Relaxed structures from a DFT study of the aqueous cleavage of the Zr-O bond of Zr(OH)3-OZr(OH)3 (a cluster model of ZrO2) by H2O2 (keeping its O-O bond); 3 further explicit waters

They can include metastable forms and fragments. Learned potentials proposed many of the starting structures.

The reactants' complex (14 H, 12 O and 2 Zr atoms, singlet), relaxed in B3LYP-D4 in a continuum of water:
28
pbc="F F F"
O -1.396 2.127 -1.273
Zr -0.126 0.331 -1.978
O 0.051 1.213 -3.759
O -1.853 -0.724 -1.649
O 1.028 0.883 -0.481
Zr 1.612 0.198 1.272
O 3.479 0.484 1.922
O 0.604 1.643 2.311
O 0.556 -1.289 2.218
O -2.008 -1.161 1.621
O -2.137 -2.131 0.56
O 2.399 -1.548 -0.038
O 0.957 -1.4 -2.209
O -1.912 1.643 1.255
H -2.216 2.316 -1.755
H 0.657 1.928 -3.999
H -2.698 -0.27 -1.786
H 4.222 0.863 1.432
H 0.646 1.734 3.274
H 0.853 -2.207 2.13
H -1.652 2.003 -0.302
H -2.017 -1.578 -0.273
H -1.033 -1.231 1.869
H 2.49 -2.436 0.339
H 0.724 -2.154 -2.769
H 1.876 -1.636 -0.897
H -2.085 0.676 1.278
H -1.021 1.721 1.688

The products' complex (14 H, 12 O and 2 Zr atoms, singlet), relaxed in B3LYP-D4 in a continuum of water:
28
pbc="F F F"
O 4.112 0.339 0.215
Zr 2.613 -0.17 -1.015
O 3.459 -1.791 -1.835
O 0.719 -1.054 -1.864
O 1.752 -1.2 0.82
Zr -2.381 0.048 0.598
O -3.089 0.474 2.838
O 1.116 1.38 -0.342
O -1.704 -0.471 -1.273
O -0.637 -0.604 1.534
O -0.634 0.885 1.464
O -3.855 -1.324 0.801
O 2.971 1.146 -2.485
O -3.184 1.83 0.101
H 4.313 0.029 1.109
H 3.089 -2.437 -2.452
H 0.722 -1.99 -2.111
H -2.708 1.263 3.257
H 0.407 1.203 0.378
H -2.16 -0.17 -2.073
H -2.813 2.717 0.204
H -4.046 0.529 2.993
H -4.301 -1.668 1.586
H 2.285 -1.162 1.629
H -0.242 -0.812 -1.612
H 2.704 2.073 -2.546
H 0.789 -1.007 1.095
H 0.703 1.94 -1.016

An intermediate (14 H, 12 O and 2 Zr atoms, singlet), relaxed in B3LYP-D4 in a continuum of water:
28
pbc="F F F"
O 0.251 2.284 -1.328
Zr 1.111 0.183 -1.66
O 2.974 0.887 -1.71
O 0.689 0.37 -3.607
O 0.933 0.211 0.49
Zr -0.086 -1.012 2.02
O -1.773 -0.249 1.013
O 1.461 -1.837 -1.523
O -1.242 -1.911 3.367
O 1.156 -2.631 1.619
O 0.181 -2.726 0.519
O 0.804 0.294 3.283
O -1.156 -0.283 -1.503
O -1.58 2.407 0.569
H -0.098 2.736 -2.112
H 3.396 1.672 -2.082
H -0.13 0.451 -4.114
H -1.694 1.447 0.81
H 0.708 -2.429 -0.31
H -2.061 -1.88 3.874
H -0.442 2.38 -0.603
H -2.643 -0.587 1.269
H 0.633 0.26 4.235
H 1.363 0.982 0.89
H -1.49 -0.325 -0.549
H -1.437 -1.104 -1.936
H -1.246 2.834 1.372
H 1.417 -2.424 -2.292

An intermediate (14 H, 12 O and 2 Zr atoms, singlet), relaxed in B3LYP-D4 in a continuum of water:
28
pbc="F F F"
O 0.859 -2.02 1.689
Zr 0.45 -1.876 -0.319
O 2.023 -2.921 -1.004
O 1.854 -0.114 -0.546
O -0.964 -0.333 0.354
Zr -0.85 1.604 1.312
O -2.704 1.989 0.569
O -0.935 -3.263 -0.62
O -1.08 2.768 2.943
O 1.072 2.029 0.617
O 0.028 2.73 -0.173
O 0.046 0.16 2.832
O -0.11 -1.059 -2.383
O -0.111 1.561 -2.598
H 0.425 -0.707 2.467
H 2.942 -2.647 -1.125
H 2.268 0.063 -1.403
H 1.565 0.781 -0.148
H -1.789 -0.39 -0.153
H -0.845 2.588 3.863
H 1.685 -2.412 2.007
H -2.921 2.087 -0.369
H 0.667 0.502 3.493
H -0.073 1.993 -1.699
H -0.15 -0.056 -2.482
H -0.916 -1.416 -2.786
H -0.904 1.922 -3.022
H -1.533 -3.563 -1.315

An intermediate (14 H, 12 O and 2 Zr atoms, singlet), relaxed in B3LYP-D4 in a continuum of water:
28
pbc="F F F"
O -0.896 -1.759 1.353
Zr 0.39 -0.284 1.993
O 2.411 -0.566 1.976
O -0.372 1.62 2.021
O 0.649 0.079 -0.151
Zr -0.558 0.562 -1.859
O -2.14 1.128 -2.932
O -1.402 1.976 -0.314
O 0.856 1.704 -2.677
O -2.302 -2.14 -1.532
O -2.08 -0.951 -0.747
O -0.213 -1.221 -2.816
O 0.14 -0.636 3.907
O 3.401 -0.139 -0.475
H -1.446 -2.225 2
H 2.895 -0.785 2.785
H -0.813 1.962 2.812
H -3.068 1.357 -2.801
H -2.344 2.203 -0.304
H 1.812 1.643 -2.541
H 3.835 0.726 -0.52
H -1.516 -2.082 -2.151
H 0.625 -1.692 -2.701
H 1.598 0.048 -0.422
H 0.022 -0.825 4.843
H 3.244 -0.299 0.492
H -1.652 -1.314 0.116
H -1.076 1.911 0.645

An intermediate (14 H, 12 O and 2 Zr atoms, singlet), relaxed in B3LYP-D4 in a continuum of water:
28
pbc="F F F"
O 0.858 -1.749 1.422
Zr 0.671 -1.824 -0.813
O 2.171 -3.112 -0.947
O 1.974 -0.007 -0.609
O -0.97 -0.168 -0.189
Zr -0.854 1.764 1.472
O -0.896 3.133 2.922
O -0.851 -3.081 -0.797
O -2.75 1.954 0.81
O 1.079 1.949 0.695
O 0.091 2.683 -0.147
O -0.503 0.035 2.588
O 0.52 -1.104 -2.718
O -0.807 1.294 -2.336
H 1.753 -1.775 1.794
H 3.126 -2.985 -1.031
H 2.343 0.336 -1.438
H 1.61 0.811 -0.085
H -1.811 -0.617 0
H -3.088 1.888 -0.094
H 0.326 -1.037 1.952
H -0.164 3.382 3.505
H -0.415 0.091 3.55
H -0.3 1.87 -1.713
H -0.187 0.59 -2.64
H 0.007 -1.598 -3.375
H -1.118 0.358 -1.04
H -1.815 -3.082 -0.738

An intermediate (14 H, 12 O and 2 Zr atoms, singlet), relaxed in B3LYP-D4 in a continuum of water:
28
pbc="F F F"
O 0.514 2.324 -1.453
Zr 0.944 0.071 -1.63
O 2.936 0.316 -1.773
O 0.56 0.293 -3.602
O 0.731 0.22 0.395
Zr -0.447 -0.434 1.769
O -0.836 1.34 2.679
O 0.86 -1.998 -1.451
O 0.507 -1.501 3.234
O 0.941 -3.393 1.485
O -0.092 -2.635 0.814
O -2.236 -0.779 0.854
O -1.439 0.003 -1.59
O -0.708 3.242 0.723
H 0.118 2.782 -2.209
H 3.582 0.24 -1.057
H -0.197 0.547 -4.145
H 1.026 -2.838 2.312
H 0.309 -2.45 -0.127
H 1.132 -1.092 3.85
H 0.06 2.67 -0.627
H -1.495 1.498 3.37
H -2.707 -1.624 0.88
H -0.754 2.589 1.47
H -1.853 -0.338 -0.75
H -1.851 -0.482 -2.32
H -0.26 4.019 1.089
H 0.652 -2.589 -2.188

An intermediate (14 H, 12 O and 2 Zr atoms, singlet), relaxed in B3LYP-D4 in a continuum of water:
28
pbc="F F F"
O -0.271 1.775 -0.747
Zr 0.601 -0.034 -2.011
O 2.422 0.855 -1.648
O -0.058 1.144 -3.533
O 0.609 -1.008 -0.229
Zr -0.357 -1.081 1.456
O -1.548 -1.014 3.526
O 1.174 -1.596 -3.155
O -2.16 -1.412 0.541
O -0.434 1.009 1.833
O 0.851 0.582 2.415
O 0.46 -2.706 2.329
O -1.626 -0.707 -1.942
O 2.687 1.566 0.905
H -1.156 2.081 -0.998
H 2.78 1.534 -2.238
H -0.771 1.783 -3.656
H -1.915 -1.838 3.883
H 1.565 0.98 1.793
H -3.032 -1.415 0.959
H -0.308 1.594 0.231
H -2.235 -0.339 3.649
H 0.603 -2.868 3.272
H 2.664 2.535 0.926
H -1.964 -0.966 -1.031
H -2.296 -0.138 -2.348
H 2.595 1.318 -0.063
H 1.121 -1.633 -4.12
